Relaxed structures: Pm-3m ScRh3(100) on Fm-3m Cu(100)

2 cells of ScRh3(100) on 5 of Cu(100), with [01-1] along [01-3]; the film is strained by +2.6% and +2.6% in the plane and −2.9% along its normal. The learned potential PET-MAD placed the film on the substrate, for up to three pairs of terminations. DFT then relaxed up to 6 Å on each side of the interface, with the rest of the substrate held and the rest of the film rigid, and the same atoms of each slab alone.

The interface (35 Cu, 18 Rh and 6 Sc atoms), relaxed in r2SCAN+rVV10:
59
Lattice="2.5239 5.0479 0 -5.0479 2.5239 0 0 0 35.84" pbc="T T F"
Cu -2.524 2.523 6.919
Cu 0 2.523 6.919
Cu -2.524 5.047 6.919
Cu 0 5.047 6.919
Cu -2.524 7.57 6.919
Cu -1.263 1.261 8.637
Cu -3.787 3.784 8.637
Cu -1.263 3.784 8.637
Cu 1.261 3.784 8.637
Cu -1.263 6.308 8.637
Cu 0.001 0.001 10.415
Cu -2.523 2.525 10.415
Cu 0.001 2.525 10.415
Cu -2.523 5.049 10.415
Cu 0.001 5.049 10.415
Cu -1.262 1.262 12.168
Cu -3.786 3.786 12.168
Cu -1.262 3.786 12.168
Cu 1.262 3.786 12.168
Cu -1.262 6.31 12.168
Cu -5.046 2.526 13.948
Cu -2.52 2.529 13.947
Cu -0.003 2.525 13.948
Cu -2.526 5.056 13.948
Cu 0.001 5.053 13.931
Cu -1.271 1.247 15.725
Cu -3.785 3.791 15.722
Cu -1.257 3.814 15.711
Cu 1.242 3.803 15.715
Cu -1.237 6.316 15.72
Cu -0.022 2.528 17.44
Cu -2.53 5.091 17.443
Cu -2.484 2.564 17.466
Cu -2.512 7.552 17.458
Cu -0.02 5.042 17.61
Rh -1.011 1.221 19.358
Rh 1.164 3.483 19.407
Rh -1.172 6.627 19.413
Rh -1.674 3.955 19.505
Sc -3.853 3.667 21.267
Sc 0.058 4.951 21.41
Rh -1.264 2.432 21.591
Rh -2.49 6.122 21.579
Rh -0.591 0.484 23.319
Rh -3.131 1.798 23.322
Rh 0.63 3.011 23.323
Rh -1.905 4.301 23.334
Rh -1.252 2.4 25.234
Sc -3.777 3.663 25.212
Sc 0.009 4.925 25.212
Rh -2.513 6.186 25.234
Rh -0.619 0.506 27.111
Rh -3.142 1.77 27.11
Rh 0.644 3.032 27.11
Rh -1.88 4.292 27.111
Rh -1.247 2.399 28.906
Sc -3.772 3.661 28.95
Sc 0.014 4.923 28.95
Rh -2.509 6.185 28.906

The strained slab of Pm-3m ScRh3(100) alone (18 Rh and 6 Sc atoms), relaxed in r2SCAN+rVV10:
24
Lattice="2.5239 5.0479 0 -5.0479 2.5239 0 0 0 22.4" pbc="T T F"
Rh -0.627 0.552 6.567
Rh -3.152 1.815 6.567
Rh 0.634 3.077 6.567
Rh -1.889 4.338 6.567
Sc -3.783 3.708 8.34
Sc 0.003 4.97 8.34
Rh -1.258 2.445 8.351
Rh -2.52 6.231 8.351
Rh -0.628 0.553 10.236
Rh -3.152 1.815 10.236
Rh 0.634 3.077 10.236
Rh -1.89 4.339 10.236
Rh -1.259 2.446 12.119
Sc -3.784 3.709 12.097
Sc 0.002 4.971 12.097
Rh -2.521 6.232 12.119
Rh -0.626 0.552 13.995
Rh -3.15 1.815 13.995
Rh 0.636 3.077 13.995
Rh -1.888 4.338 13.995
Rh -1.255 2.445 15.791
Sc -3.779 3.707 15.835
Sc 0.007 4.969 15.835
Rh -2.517 6.231 15.791

The interface (35 Cu, 18 Rh and 6 Sc atoms), relaxed in r2SCAN+rVV10:
59
Lattice="2.5239 5.0479 0 -5.0479 2.5239 0 0 0 35.84" pbc="T T F"
Cu -2.524 2.523 6.909
Cu 0 2.523 6.909
Cu -2.524 5.047 6.909
Cu 0 5.047 6.909
Cu -2.524 7.57 6.909
Cu -1.263 1.261 8.627
Cu -3.787 3.784 8.627
Cu -1.263 3.784 8.627
Cu 1.261 3.784 8.627
Cu -1.263 6.308 8.627
Cu 0.001 0.001 10.404
Cu -2.523 2.525 10.404
Cu 0.001 2.525 10.404
Cu -2.523 5.049 10.404
Cu 0.001 5.049 10.404
Cu -1.262 1.262 12.158
Cu -3.786 3.786 12.158
Cu -1.262 3.786 12.158
Cu 1.262 3.786 12.158
Cu -1.262 6.31 12.158
Cu 0.001 0.006 13.946
Cu -2.528 2.519 13.939
Cu 0.002 2.528 13.942
Cu -2.522 5.046 13.918
Cu -0.001 5.041 13.948
Cu -1.274 1.278 15.701
Cu -3.756 3.811 15.699
Cu -1.284 3.776 15.721
Cu 1.294 3.778 15.712
Cu -1.29 6.276 15.703
Cu 0.026 0.098 17.427
Cu -0.013 2.569 17.448
Cu 0.052 4.998 17.428
Cu -2.633 2.43 17.489
Cu -2.48 5.011 17.629
Rh -4.178 4.109 19.559
Sc 1.847 4.223 19.744
Rh -0.599 5.71 19.66
Sc -1.6 3.107 19.753
Rh -1.128 1.147 21.517
Rh -3.668 2.417 21.57
Rh 0.126 3.665 21.551
Rh -2.411 4.928 21.553
Rh 0.752 1.774 23.437
Sc -1.772 3.034 23.433
Sc 2.017 4.305 23.434
Rh -0.508 5.566 23.438
Rh -1.139 1.146 25.313
Rh -3.664 2.406 25.313
Rh 0.122 3.668 25.313
Rh -2.401 4.932 25.313
Rh 0.754 1.776 27.218
Sc -1.769 3.042 27.191
Sc 2.017 4.304 27.191
Rh -0.508 5.562 27.218
Rh -1.14 1.145 28.969
Rh -3.66 2.4 28.969
Rh 0.126 3.662 28.969
Rh -2.402 4.931 28.969

The strained slab of Pm-3m ScRh3(100) alone (18 Rh and 6 Sc atoms), relaxed in r2SCAN+rVV10:
24
Lattice="2.5239 5.0479 0 -5.0479 2.5239 0 0 0 22.4" pbc="T T F"
Sc -1.769 3.031 6.518
Sc 2.018 4.294 6.518
Rh 0.756 1.77 6.651
Rh -0.507 5.556 6.651
Rh -1.138 1.139 8.398
Rh -3.662 2.401 8.398
Rh 0.124 3.663 8.397
Rh -2.4 4.925 8.398
Rh 0.755 1.77 10.328
Sc -1.769 3.032 10.297
Sc 2.016 4.294 10.297
Rh -0.507 5.556 10.328
Rh -1.138 1.141 12.179
Rh -3.662 2.4 12.179
Rh 0.124 3.662 12.179
Rh -2.4 4.927 12.179
Rh 0.755 1.77 14.084
Sc -1.767 3.036 14.058
Sc 2.019 4.298 14.058
Rh -0.507 5.556 14.084
Rh -1.139 1.139 15.835
Rh -3.658 2.395 15.835
Rh 0.127 3.656 15.835
Rh -2.401 4.925 15.835
